Relaxed structures from a DFT study of the I2 stacking fault on (0001) in a random wurtzite Al0.75Sc0.25N alloy

They can include metastable forms and reference structures, such as a clean host or a free molecule. Learned potentials proposed many of the starting structures, and made any amorphous part.

The alloy (54 Al, 72 N and 18 Sc atoms), relaxed in r2SCAN:
144
Lattice="9.67 -5.583 0 0 11.1659 0 0 1.861 15.1936" pbc="T T T"
Sc 7.989 0.856 0.092
Sc 3.166 3.703 0.13
Al 6.417 -1.932 0.232
Al 4.718 0.822 0.216
Sc 6.391 3.762 0.171
Al 4.849 6.563 0.235
Al 8.073 -4.554 0.262
Al 9.642 -1.859 0.261
Al 1.611 0.891 0.301
Al 1.695 6.519 0.295
Al 3.233 9.289 0.281
Al 0.113 9.411 0.261
N 6.425 -1.872 2.147
N 4.658 0.82 2.087
N 7.966 0.784 2.15
N 4.888 6.513 2.146
N 8.031 6.74 2.125
N 0.133 9.442 2.113
N 3.235 3.691 2.21
N 0.013 3.764 2.158
N 6.31 3.755 2.207
N 1.798 6.387 2.209
N 3.236 9.269 2.249
N 1.596 0.965 2.256
Sc 0.015 7.439 2.582
Al 9.628 -3.636 2.727
Al 4.861 -0.943 2.714
Al 3.232 1.857 2.745
Sc 8.052 4.762 2.701
Al 8.042 -0.989 2.763
Sc 6.333 1.803 2.847
Al 1.644 4.558 2.766
Al 4.783 4.683 2.788
Al 3.317 7.382 2.755
Al 6.431 7.497 2.768
Al 1.635 10.264 2.787
N 9.487 -3.636 4.613
N 5.033 -0.818 4.595
N 3.415 1.905 4.622
N 3.373 7.31 4.643
N 8.086 -0.922 4.685
N 9.523 1.926 4.666
N 1.627 4.414 4.657
N 4.853 4.664 4.688
N 6.442 7.48 4.682
N 1.466 10.181 4.683
N 8.006 4.736 4.78
N 6.463 1.901 4.998
Sc 3.297 9.302 5.125
Sc 1.582 1.031 5.168
Sc 1.579 6.432 5.174
Al 9.641 -1.884 5.274
Al 6.495 -1.84 5.265
Al 4.852 0.92 5.325
Al 8.076 0.906 5.311
Al 3.302 3.693 5.266
Al 9.542 3.723 5.278
Al 6.443 3.812 5.332
Al 4.929 6.476 5.283
Al 8.016 6.577 5.302
N 6.452 -1.863 7.184
N 4.68 0.824 7.195
N 8.181 0.807 7.208
N 1.58 1.103 7.239
N 0.019 3.702 7.185
N 3.288 3.711 7.19
N 9.495 3.664 7.176
N 6.447 3.916 7.218
N 1.514 6.388 7.238
N 4.989 6.454 7.175
N 8.092 6.593 7.216
N 3.299 9.304 7.165
Sc 6.44 1.884 7.622
Al 8.09 -0.997 7.742
Al 9.66 -3.662 7.825
Al 4.823 -0.974 7.791
Al 9.664 1.846 7.764
Al 3.215 1.865 7.817
Al 1.647 4.561 7.772
Al 4.855 4.67 7.826
Al 8.029 4.758 7.796
Sc 3.252 7.367 7.798
Al 6.479 7.457 7.799
Sc 1.573 10.258 7.752
N 8.064 -1.061 9.631
N 4.691 -1.045 9.704
N 3.244 1.807 9.736
N 6.358 1.941 9.734
N 1.78 4.525 9.703
N 6.413 7.445 9.737
N 0.127 7.582 9.675
N 0.016 1.897 9.755
N 4.832 4.651 9.763
N 8.064 4.863 9.751
N 3.248 7.37 9.894
N 1.611 10.251 9.856
Sc 0.071 5.588 10.237
Al 8.033 -2.815 10.3
Sc 6.396 -0.041 10.324
Al 1.674 2.728 10.327
Al 4.786 2.791 10.349
Al 6.397 5.615 10.344
Al 3.213 -0.026 10.376
Sc 8.055 2.882 10.399
Al 3.251 5.523 10.409
Al 4.817 8.339 10.376
Al 1.699 8.399 10.386
Al 0.046 11.245 10.357
N 7.942 -2.684 12.204
N 1.734 2.712 12.23
N 3.28 -0.029 12.315
N 9.66 0.167 12.312
N 4.79 2.732 12.276
N 6.29 5.508 12.294
N 1.782 8.338 12.296
N 4.852 8.387 12.29
N 0.145 11.268 12.267
N 6.414 -0.006 12.412
N 3.177 5.529 12.375
N 7.953 2.775 12.564
Al 6.404 -1.848 12.921
Al 1.729 0.941 12.909
Al 4.828 0.907 12.941
Al 3.23 3.643 12.892
Al 6.294 3.683 12.916
Sc 0.04 3.75 12.887
Al 4.767 6.545 12.858
Sc 8.043 6.547 12.87
Al 1.605 6.56 12.906
Al 3.296 9.306 12.925
Al 8.011 0.883 12.955
Sc 0.109 9.331 12.981
N 4.773 6.693 14.725
N 6.442 -1.887 14.826
N 8.02 0.705 14.825
N 1.691 0.946 14.844
N 3.161 3.547 14.782
N 6.203 3.655 14.795
N 1.445 6.623 14.801
N 4.82 0.856 14.857
N 8.199 6.624 14.949
N 3.249 9.332 14.862
N 0.054 3.73 14.962
N 0.136 9.409 15.07

The alloy (54 Al, 72 N and 18 Sc atoms), relaxed in r2SCAN:
144
Lattice="9.67 -5.583 0 0 11.1659 0 1.6117 -0.9305 15.1985" pbc="T T T"
Sc 7.996 0.851 0.087
Sc 3.166 3.71 0.137
Al 6.415 -1.933 0.233
Al 4.72 0.823 0.215
Sc 6.392 3.766 0.151
Al 4.844 6.565 0.236
Al 8.072 -4.55 0.263
Al 9.644 -1.86 0.262
Al 1.618 0.896 0.307
Al 1.697 6.519 0.295
Al 3.234 9.289 0.279
Al 0.119 9.412 0.254
N 8.03 -4.424 2.128
N 6.425 -1.873 2.146
N 4.654 0.817 2.085
N 7.973 0.777 2.138
N 9.808 3.861 2.107
N 4.883 6.515 2.146
N 9.683 -1.821 2.161
N 3.229 3.692 2.215
N 6.306 3.763 2.185
N 1.8 6.387 2.209
N 3.238 9.269 2.244
N 1.597 0.967 2.268
Sc 9.686 1.858 2.57
Al 9.624 -3.635 2.736
Al 4.861 -0.945 2.715
Sc 8.051 4.756 2.689
Al 6.428 -3.67 2.768
Al 8.043 -0.99 2.762
Al 1.64 -0.907 2.788
Sc 6.338 1.806 2.814
Al 3.236 1.859 2.75
Al 1.639 4.56 2.773
Al 4.781 4.681 2.782
Al 3.316 7.389 2.756
N 9.478 -3.635 4.629
N 5.039 -0.823 4.596
N 3.422 1.907 4.628
N 9.519 1.932 4.645
N 3.37 7.323 4.643
N 6.436 -3.693 4.68
N 8.086 -0.919 4.683
N 1.615 4.421 4.67
N 4.847 4.655 4.68
N 1.475 10.175 4.687
N 8.002 4.719 4.769
N 6.469 1.896 4.943
Sc 3.311 -1.855 5.147
Sc 1.588 1.031 5.147
Sc 1.569 6.454 5.166
Al 8.004 -4.611 5.291
Al 9.629 -1.877 5.289
Al 6.503 -1.846 5.266
Al 4.877 0.925 5.313
Al 8.072 0.917 5.296
Al 3.291 3.696 5.269
Al 9.546 3.718 5.274
Al 6.436 3.786 5.319
Al 4.917 6.465 5.266
N 4.96 6.428 7.149
N 8.068 -4.622 7.203
N 6.477 -1.881 7.188
N 9.666 -1.869 7.22
N 3.339 -1.828 7.2
N 4.724 0.829 7.183
N 8.181 0.829 7.186
N 1.608 1.117 7.214
N 3.256 3.727 7.199
N 9.512 3.665 7.175
N 6.428 3.869 7.204
N 1.495 6.458 7.226
Sc 1.586 -0.891 7.746
Sc 6.46 1.862 7.7
Al 9.643 -3.699 7.762
Al 4.886 -0.96 7.816
Al 8.072 -0.951 7.772
Al 3.255 1.865 7.787
Al 9.641 1.865 7.806
Al 1.616 4.639 7.758
Al 4.847 4.649 7.814
Al 8.014 4.694 7.792
Sc 3.254 7.391 7.795
Al 6.447 7.418 7.766
N 9.641 -3.837 9.65
N 4.864 -0.987 9.739
N 7.96 -0.86 9.677
N 3.394 1.763 9.711
N 4.845 4.6 9.749
N 8.02 4.655 9.739
N 1.735 4.75 9.671
N 6.278 7.344 9.681
N 6.459 1.857 9.844
N 9.676 2.051 9.766
N 1.628 -0.891 9.854
N 3.218 7.449 9.89
Sc 7.975 -2.83 10.329
Al 3.3 -0.048 10.34
Sc 1.667 2.776 10.267
Al 6.41 5.552 10.33
Al 9.628 5.569 10.323
Al 6.407 0 10.359
Sc 9.664 0.065 10.389
Al 4.87 2.759 10.385
Al 8.017 2.826 10.37
Al 3.306 5.585 10.367
Al 1.658 8.44 10.39
Al 4.816 8.351 10.39
N 9.547 -5.467 12.223
N 3.366 -0.071 12.241
N 4.894 -2.82 12.322
N 6.417 -0.066 12.284
N 7.92 2.725 12.328
N 1.604 2.947 12.334
N 3.403 5.527 12.273
N 6.451 5.593 12.259
N 1.767 8.463 12.3
N 8.019 -2.797 12.414
N 4.795 2.757 12.359
N 9.566 -0.03 12.551
Al 3.348 -1.846 12.921
Sc 1.657 0.948 12.9
Al 4.857 0.865 12.89
Al 7.917 0.89 12.922
Al 3.222 3.762 12.91
Al 6.383 3.76 12.857
Sc 9.669 3.762 12.885
Al 4.904 6.51 12.917
Al 8.004 6.525 12.92
Al 6.439 -1.885 12.952
Al 9.621 -1.92 12.961
Sc 1.729 6.523 12.978
N 6.38 3.908 14.723
N 9.631 -2.092 14.829
N 4.779 0.766 14.784
N 7.822 0.858 14.802
N 3.056 3.833 14.805
N 8.047 6.487 14.827
N 6.432 -1.936 14.864
N 3.309 -1.838 14.852
N 4.859 6.54 14.857
N 1.669 0.938 14.974
N 9.816 3.839 14.96
N 1.752 6.617 15.067

The alloy (54 Al, 72 N and 18 Sc atoms), relaxed in r2SCAN:
144
Lattice="9.67 -5.583 0 0 11.1659 0 -1.6117 -0.9305 15.1934" pbc="T T T"
Sc 7.998 0.857 0.081
Sc 3.158 3.707 0.14
Al 6.413 -1.936 0.237
Al 4.716 0.822 0.22
Sc 6.396 3.771 0.153
Al 4.845 6.563 0.242
Al 8.071 -4.557 0.262
Al 3.233 -1.878 0.285
Al 1.615 0.896 0.308
Al -0.026 3.727 0.261
Al 1.697 6.521 0.297
Al 0.116 9.416 0.256
N 8.028 -4.428 2.128
N 4.653 0.818 2.09
N 7.973 0.78 2.137
N 0.133 9.446 2.107
N 6.423 -1.873 2.153
N 3.231 3.692 2.214
N 0.015 3.763 2.156
N 6.311 3.77 2.19
N 1.798 6.385 2.211
N 4.885 6.518 2.155
N 3.24 -1.898 2.258
N 1.598 0.965 2.266
Sc 0.014 7.441 2.571
Al 4.864 -0.939 2.725
Al -0.043 1.947 2.726
Sc 8.053 4.758 2.704
Al 6.432 -3.667 2.777
Al 8.045 -0.988 2.759
Al 1.636 -0.908 2.79
Sc 6.337 1.811 2.812
Al 3.234 1.861 2.752
Al 1.639 4.557 2.771
Al 4.781 4.682 2.785
Al 3.313 7.384 2.764
N 5.043 -0.807 4.612
N -0.183 1.945 4.613
N 3.417 1.914 4.627
N -0.155 7.508 4.643
N 6.446 -3.684 4.696
N 1.471 -0.999 4.69
N 8.09 -0.919 4.681
N 1.614 4.411 4.66
N 4.846 4.66 4.684
N 3.363 7.312 4.655
N 8.01 4.722 4.781
N 6.464 1.912 4.945
Sc 3.313 -1.858 5.13
Sc 1.59 1.025 5.147
Sc 1.556 6.431 5.165
Al 8.028 -4.605 5.295
Al 6.509 -1.829 5.279
Al 4.869 0.95 5.325
Al 8.06 0.919 5.29
Al -0.039 3.694 5.283
Al 3.286 3.7 5.276
Al 6.437 3.801 5.321
Al 4.922 6.47 5.269
Al -0.124 9.287 5.282
N 8.121 -4.614 7.204
N 3.352 -1.847 7.177
N 6.487 -1.849 7.212
N 8.152 0.831 7.172
N 4.71 0.886 7.202
N 1.621 1.084 7.209
N -0.002 3.68 7.205
N 3.25 3.735 7.207
N 6.433 3.909 7.206
N 1.475 6.384 7.225
N 4.975 6.447 7.151
N -0.156 9.208 7.186
Al 6.492 -3.739 7.732
Sc 1.594 -0.927 7.731
Sc 6.461 1.912 7.702
Sc 3.219 7.356 7.745
Al 4.863 -0.912 7.785
Al 8.115 -0.937 7.767
Al 0.031 1.872 7.799
Al 3.213 1.892 7.825
Al 1.594 4.575 7.804
Al 4.837 4.67 7.812
Al 8.041 4.708 7.788
Al -0.036 7.388 7.807
N 6.433 -3.835 9.621
N 4.756 -0.845 9.691
N 8.179 -0.814 9.674
N 0.151 1.759 9.724
N 1.63 4.573 9.741
N 4.791 4.645 9.747
N 8.083 4.695 9.731
N -0.002 7.458 9.743
N 1.626 -0.991 9.827
N 3.231 1.859 9.766
N 3.065 7.325 9.825
N 6.458 2.06 9.862
Sc 4.773 -2.826 10.346
Sc 8.109 -2.79 10.269
Al 0.052 -0.047 10.348
Al 8.124 2.871 10.34
Al 0.095 5.603 10.314
Al 6.417 5.563 10.279
Al 3.184 0 10.356
Sc 6.451 0.074 10.43
Al 1.64 2.747 10.374
Al 4.784 2.818 10.378
Al 3.185 5.522 10.373
Al 1.576 8.342 10.405
N 0.182 5.545 12.236
N 6.329 5.688 12.188
N 8.041 -2.623 12.332
N 0.112 -0.063 12.25
N 3.19 -0.059 12.283
N 4.673 2.716 12.329
N 1.568 2.751 12.349
N 8.238 2.89 12.252
N 3.226 5.569 12.289
N 1.65 8.34 12.338
N 4.799 -2.799 12.426
N 6.344 -0.023 12.588
Sc 6.449 3.747 12.846
Sc 8.087 -4.623 12.903
Al 3.207 -1.889 12.949
Al 1.62 0.863 12.887
Al 4.686 0.891 12.935
Al 3.15 3.747 12.873
Al -0.003 3.775 12.89
Al 1.681 6.508 12.92
Al 4.784 6.513 12.914
Al 0.12 9.327 12.925
Al 6.394 -1.914 12.974
Sc 8.185 0.955 12.967
N 3.15 3.9 14.737
N 6.405 -2.091 14.837
N 1.552 0.763 14.779
N 4.594 0.861 14.812
N -0.169 3.841 14.789
N 4.826 6.482 14.823
N 3.206 -1.937 14.862
N 0.083 -1.837 14.855
N 6.597 3.838 14.926
N 1.635 6.538 14.861
N -1.557 0.94 14.975
N -1.465 6.624 15.057

The alloy (54 Al, 72 N and 18 Sc atoms), relaxed in r2SCAN:
144
Lattice="9.67 -5.583 0 0 11.1659 0 1.6117 0.9305 15.2072" pbc="T T T"
Al 6.427 -1.931 0.236
Al 4.734 0.831 0.199
Sc 7.989 0.84 0.177
Sc 3.171 3.718 0.172
Sc 6.409 3.755 0.184
Al 4.85 6.556 0.234
Al 0.113 9.394 0.249
Al 8.081 -4.554 0.269
Al 9.64 -1.855 0.264
Al 1.625 0.9 0.3
Al 1.666 6.51 0.285
Al 3.234 9.285 0.288
N 4.662 0.827 2.078
N 9.812 3.843 2.104
N 4.891 6.512 2.148
N 8.035 6.736 2.139
N 6.436 -1.869 2.154
N 9.677 -1.814 2.169
N 7.965 0.775 2.204
N 3.229 3.698 2.236
N 6.311 3.753 2.216
N 1.787 6.384 2.209
N 1.602 0.966 2.262
N 3.244 9.273 2.251
Sc 9.688 1.857 2.613
Al 9.632 -3.636 2.736
Al 4.867 -0.938 2.714
Al 3.233 1.857 2.75
Sc 8.063 4.754 2.698
Al 3.316 7.385 2.742
Al 8.045 -1 2.808
Al 1.633 4.561 2.787
Al 4.786 4.687 2.796
Al 6.435 7.496 2.774
Al 1.639 10.259 2.78
Sc 6.323 1.806 2.867
N 9.492 -3.637 4.633
N 5.041 -0.81 4.605
N 3.416 1.912 4.623
N 3.376 7.323 4.627
N 8.089 -0.93 4.737
N 9.521 1.921 4.682
N 1.614 4.415 4.681
N 4.852 4.666 4.689
N 6.447 7.482 4.693
N 1.469 10.172 4.675
N 8.013 4.719 4.775
N 6.464 1.9 4.996
Sc 3.303 9.309 5.131
Sc 1.591 1.02 5.168
Sc 1.589 6.444 5.172
Al 9.644 -1.895 5.323
Al 6.489 -1.844 5.299
Al 4.851 0.936 5.331
Al 8.071 0.914 5.336
Al 3.297 3.7 5.274
Al 9.553 3.715 5.29
Al 6.441 3.807 5.327
Al 4.921 6.481 5.272
Al 8.019 6.556 5.3
N 6.444 -1.867 7.237
N 8.17 0.826 7.239
N 4.664 0.874 7.191
N 1.6 1.09 7.234
N 9.52 3.641 7.185
N 3.274 3.743 7.196
N 6.432 3.909 7.203
N 1.533 6.427 7.217
N 4.972 6.463 7.151
N 8.093 6.535 7.21
N 3.321 9.336 7.175
N 9.687 -1.902 7.27
Sc 6.417 1.898 7.652
Al 9.657 -3.743 7.82
Al 8.079 -0.974 7.761
Al 4.816 -0.901 7.807
Al 9.683 1.823 7.788
Al 3.197 1.912 7.824
Al 1.65 4.624 7.782
Al 4.859 4.694 7.813
Al 8.03 4.681 7.801
Sc 3.266 7.405 7.808
Al 6.484 7.403 7.78
Sc 1.583 10.251 7.774
N 8.037 -0.948 9.625
N 9.67 -3.932 9.719
N 4.69 -0.815 9.695
N 3.189 1.921 9.742
N 9.825 1.923 9.685
N 6.293 1.97 9.75
N 8.053 4.602 9.73
N 1.782 4.72 9.675
N 4.849 4.698 9.724
N 6.435 7.278 9.671
N 3.266 7.488 9.895
N 1.604 10.205 9.871
Sc 9.717 -1.909 10.23
Sc 6.373 -1.897 10.294
Al 1.66 0.892 10.323
Al 4.775 0.99 10.332
Sc 8.047 0.984 10.277
Al 9.659 3.706 10.327
Al 3.301 3.768 10.308
Al 6.414 3.768 10.326
Al 8.028 6.44 10.295
Al 1.665 6.511 10.322
Al 4.835 6.499 10.369
Al 3.227 9.346 10.389
N 1.788 0.879 12.232
N 3.388 3.807 12.233
N 1.56 6.347 12.243
N 7.928 6.583 12.211
N 9.548 -1.884 12.304
N 4.893 0.944 12.268
N 9.534 3.618 12.261
N 6.428 3.763 12.27
N 4.8 6.558 12.293
N 3.372 9.377 12.304
N 6.426 -1.856 12.402
N 8.027 0.893 12.385
Al 6.392 5.638 12.832
Sc 9.674 5.613 12.849
Al 7.995 -2.792 12.909
Al 9.611 -0.084 12.886
Al 3.346 0.019 12.909
Al 6.438 -0.025 12.941
Sc 1.683 2.829 12.909
Al 4.876 2.778 12.854
Al 7.952 2.751 12.874
Al 3.215 5.602 12.855
Sc 1.656 8.343 12.895
Al 4.862 8.388 12.954
N 6.4 5.747 14.724
N 8.058 -2.818 14.836
N 9.638 -0.205 14.794
N 4.786 2.646 14.771
N 7.859 2.714 14.78
N 3.064 5.677 14.782
N 6.432 -0.077 14.871
N 3.304 0.019 14.855
N 4.841 8.385 14.895
N 1.674 2.807 14.997
N 9.814 5.694 14.956
N 1.712 8.455 15.032

The alloy (54 Al, 72 N and 18 Sc atoms), relaxed in r2SCAN:
144
Lattice="9.67 -5.583 0 0 11.1659 0 -1.6117 0.9305 15.1935" pbc="T T T"
Al 6.422 -1.936 0.241
Al 4.754 0.817 0.203
Sc 8 0.83 0.19
Sc 3.163 3.711 0.182
Sc 6.401 3.733 0.179
Al 4.845 6.55 0.234
Al 8.07 -4.553 0.276
Al 9.63 -1.851 0.266
Al 1.626 0.899 0.305
Al 1.675 6.523 0.305
Al 3.239 9.288 0.28
Al 0.113 9.404 0.269
N 8.029 -4.427 2.144
N 4.676 0.821 2.082
N 0.14 9.437 2.12
N 6.435 -1.872 2.16
N 7.961 0.772 2.217
N 3.23 3.699 2.242
N 6.305 3.739 2.212
N -0.001 3.772 2.173
N 1.791 6.394 2.228
N 4.892 6.509 2.151
N 1.603 0.968 2.267
N 3.248 9.275 2.252
Sc 0.015 7.445 2.612
Al 4.873 -0.939 2.724
Al -0.043 1.949 2.737
Al 3.242 1.856 2.744
Sc 8.053 4.754 2.694
Al 6.432 -3.669 2.784
Al 8.04 -1.001 2.821
Al 1.641 -0.903 2.785
Al 1.631 4.562 2.784
Al 4.787 4.683 2.799
Al 3.322 7.387 2.753
Sc 6.326 1.801 2.89
N 5.049 -0.811 4.615
N -0.183 1.949 4.632
N 3.425 1.915 4.616
N 3.384 7.322 4.638
N 6.448 -3.684 4.705
N 1.615 4.415 4.678
N 4.855 4.665 4.694
N -0.157 7.503 4.683
N 1.467 10.175 4.678
N 8.086 -0.93 4.753
N 8.007 4.718 4.774
N 6.465 1.898 5.023
Sc 3.303 -1.854 5.122
Sc 1.593 1.028 5.15
Sc 1.586 6.447 5.16
Al 8.022 -4.614 5.304
Al 6.49 -1.849 5.322
Al 4.846 0.934 5.337
Al -0.022 3.69 5.323
Al 3.297 3.701 5.273
Al 6.441 3.809 5.34
Al 4.927 6.478 5.283
Al -0.121 9.299 5.286
Al 8.074 0.911 5.356
N 8.105 -4.642 7.216
N 3.319 -1.825 7.154
N 4.648 0.874 7.194
N 1.599 1.105 7.207
N 3.268 3.749 7.196
N 6.428 3.907 7.218
N 1.523 6.442 7.203
N 4.98 6.455 7.166
N -0.151 9.226 7.179
N 6.445 -1.879 7.275
N 8.171 0.82 7.269
N 0.028 3.69 7.262
Sc 6.405 1.889 7.641
Sc 1.584 -0.896 7.746
Al 8.097 -0.986 7.777
Al 4.797 -0.9 7.809
Al -0.004 1.854 7.81
Al 3.182 1.918 7.827
Al 1.651 4.649 7.778
Al 4.849 4.684 7.824
Al 8.036 4.665 7.812
Al 0.015 7.422 7.797
Sc 3.264 7.411 7.779
Al 6.5 7.372 7.801
N 8.076 -0.986 9.646
N 4.661 -0.823 9.693
N 0.016 1.683 9.695
N 3.161 1.929 9.747
N 6.268 1.927 9.734
N 8.061 4.559 9.746
N 4.827 4.673 9.741
N 1.793 4.783 9.671
N 6.475 7.221 9.704
N 0.153 7.537 9.7
N 1.622 -0.912 9.826
N 3.281 7.507 9.85
Sc 6.355 -1.919 10.214
Sc 8.043 0.962 10.233
Al 1.632 0.912 10.349
Al 4.736 0.973 10.322
Sc 0.12 3.696 10.256
Al 6.39 3.72 10.305
Al 3.257 3.767 10.327
Al 8.109 6.396 10.292
Al 4.824 6.49 10.341
Al 1.674 6.583 10.335
Al 0.052 9.329 10.344
Al 3.19 -1.822 10.386
N 8.23 -4.725 12.203
N 6.324 3.641 12.248
N 4.714 6.579 12.245
N 6.306 -1.88 12.292
N 3.205 -1.842 12.313
N 8.003 0.789 12.333
N 1.677 0.949 12.276
N 4.787 0.899 12.262
N 3.211 3.754 12.262
N 1.562 6.565 12.271
N 0.129 9.361 12.272
N 0.171 3.808 12.356
Al 4.745 2.739 12.831
Al 3.159 5.636 12.821
Sc 8.106 -2.763 12.9
Al 6.364 -0.075 12.862
Al 0.12 0.011 12.886
Al 3.222 -0.023 12.901
Al 1.67 2.77 12.891
Sc 8.095 2.784 12.931
Al -0.008 5.617 12.897
Sc 6.453 5.615 12.863
Al 1.642 8.396 12.908
Al 4.756 8.38 12.896
N 4.655 2.686 14.739
N 3.168 5.738 14.714
N 6.396 -0.208 14.776
N 3.219 -0.085 14.837
N 0.078 0.018 14.838
N 1.583 2.633 14.796
N -0.159 5.692 14.817
N 4.822 8.349 14.821
N 1.623 8.392 14.863
N -1.557 2.804 14.989
N 6.583 5.692 14.97
N -1.508 8.467 15.063

The alloy (54 Al, 72 N and 18 Sc atoms), relaxed in r2SCAN:
144
Lattice="9.67 -5.583 0 0 11.1659 0 0 -1.861 15.1936" pbc="T T T"
Al 6.424 -1.936 0.241
Al 4.725 0.814 0.209
Sc 7.988 0.827 0.174
Sc 3.185 3.71 0.187
Sc 6.405 3.737 0.19
Al 4.856 6.554 0.222
Al 8.077 -4.544 0.275
Al 3.229 -1.887 0.287
Al 9.643 -1.859 0.264
Al 1.613 0.898 0.299
Al 1.685 6.508 0.302
Al 0.111 9.397 0.276
N 8.033 -4.42 2.141
N 4.658 0.817 2.086
N 4.895 6.51 2.142
N 0.141 9.43 2.127
N 6.434 -1.871 2.158
N 7.959 0.767 2.202
N 3.232 3.696 2.246
N 6.306 3.742 2.22
N 0.006 3.768 2.169
N 1.797 6.384 2.222
N 3.243 -1.897 2.254
N 1.596 0.966 2.265
Sc 0.016 7.435 2.602
Al 9.628 -3.633 2.742
Al 4.867 -0.943 2.721
Sc 8.056 4.756 2.69
Al 3.323 7.384 2.75
Al 6.434 -3.668 2.78
Al 8.043 -1.003 2.813
Al 1.64 -0.906 2.79
Al 3.233 1.854 2.751
Al 1.633 4.558 2.787
Al 4.788 4.684 2.8
Sc 6.322 1.797 2.875
N 9.487 -3.634 4.636
N 5.046 -0.81 4.61
N 3.419 1.914 4.624
N 3.383 7.323 4.633
N 6.449 -3.684 4.698
N 1.471 -0.992 4.684
N 8.088 -0.93 4.745
N 9.517 1.916 4.678
N 1.611 4.414 4.679
N 4.853 4.665 4.691
N 8.011 4.716 4.773
N 6.466 1.898 5.011
Sc 3.307 -1.855 5.129
Sc 1.59 1.026 5.16
Sc 1.588 6.445 5.164
Al 8.02 -4.615 5.301
Al 9.645 -1.894 5.328
Al 6.491 -1.845 5.311
Al 4.849 0.935 5.335
Al 8.074 0.913 5.349
Al 3.293 3.703 5.274
Al 9.551 3.711 5.286
Al 6.441 3.808 5.334
Al 4.926 6.478 5.273
N 4.979 6.457 7.147
N 8.097 -4.643 7.209
N 3.331 -1.821 7.167
N 4.657 0.877 7.195
N 1.597 1.103 7.218
N 9.525 3.637 7.185
N 3.261 3.753 7.195
N 6.427 3.911 7.214
N 1.532 6.434 7.208
N 6.447 -1.871 7.255
N 8.172 0.823 7.261
N 0.019 3.682 7.274
Sc 6.411 1.897 7.646
Al 6.49 -3.779 7.781
Al 9.655 -3.744 7.816
Al 8.087 -0.981 7.773
Sc 1.592 -0.899 7.751
Al 4.815 -0.895 7.817
Al 3.188 1.924 7.817
Al 1.639 4.643 7.793
Al 4.844 4.692 7.814
Al 8.038 4.669 7.807
Al 0.022 7.408 7.796
Sc 3.276 7.409 7.782
N 8.054 -0.968 9.643
N 6.45 -3.918 9.668
N 9.661 -3.94 9.71
N 4.696 -0.807 9.71
N 3.173 1.944 9.728
N 6.28 1.962 9.743
N 8.073 4.567 9.741
N 4.809 4.688 9.724
N 1.755 4.764 9.694
N 0.173 7.507 9.699
N 1.643 -0.913 9.836
N 3.319 7.504 9.854
Sc 8.036 0.975 10.248
Al 8.034 -4.763 10.295
Sc 6.373 -1.922 10.265
Al 1.657 0.927 10.328
Al 4.747 1.005 10.323
Sc 0.061 3.649 10.251
Al 3.242 3.778 10.322
Al 6.386 3.769 10.297
Al 1.722 6.574 10.338
Al 0.068 9.299 10.313
Al 3.225 -1.823 10.38
Al 4.848 6.484 10.37
N 7.928 -4.666 12.203
N 6.309 3.815 12.21
N 0.151 9.231 12.226
N 9.625 -2.01 12.344
N 3.29 -1.842 12.299
N 1.769 1.021 12.252
N 4.799 0.965 12.267
N 3.176 3.78 12.258
N 4.828 6.523 12.298
N 1.751 6.578 12.267
N 6.41 -1.903 12.373
N 7.931 0.845 12.369
Al 4.774 2.853 12.809
Al 7.993 -2.884 12.872
Al 4.825 -2.826 12.928
Sc 0.05 0.04 12.866
Al 3.255 -0.012 12.872
Al 6.327 -0.049 12.878
Al 1.619 2.814 12.882
Sc 8.04 2.845 12.892
Al 3.26 5.606 12.902
Al 6.386 5.601 12.87
Al 1.725 8.387 12.894
Sc 0.056 5.568 12.95
N 4.795 2.953 14.703
N 8.021 -3.017 14.779
N 1.684 -2.78 14.844
N 3.169 -0.151 14.781
N 6.233 -0.099 14.784
N 1.473 2.881 14.802
N 6.448 5.565 14.801
N 4.817 -2.887 14.854
N 3.238 5.596 14.857
N 0.054 0.014 14.962
N 8.196 2.907 14.993
N 0.11 5.662 15.079
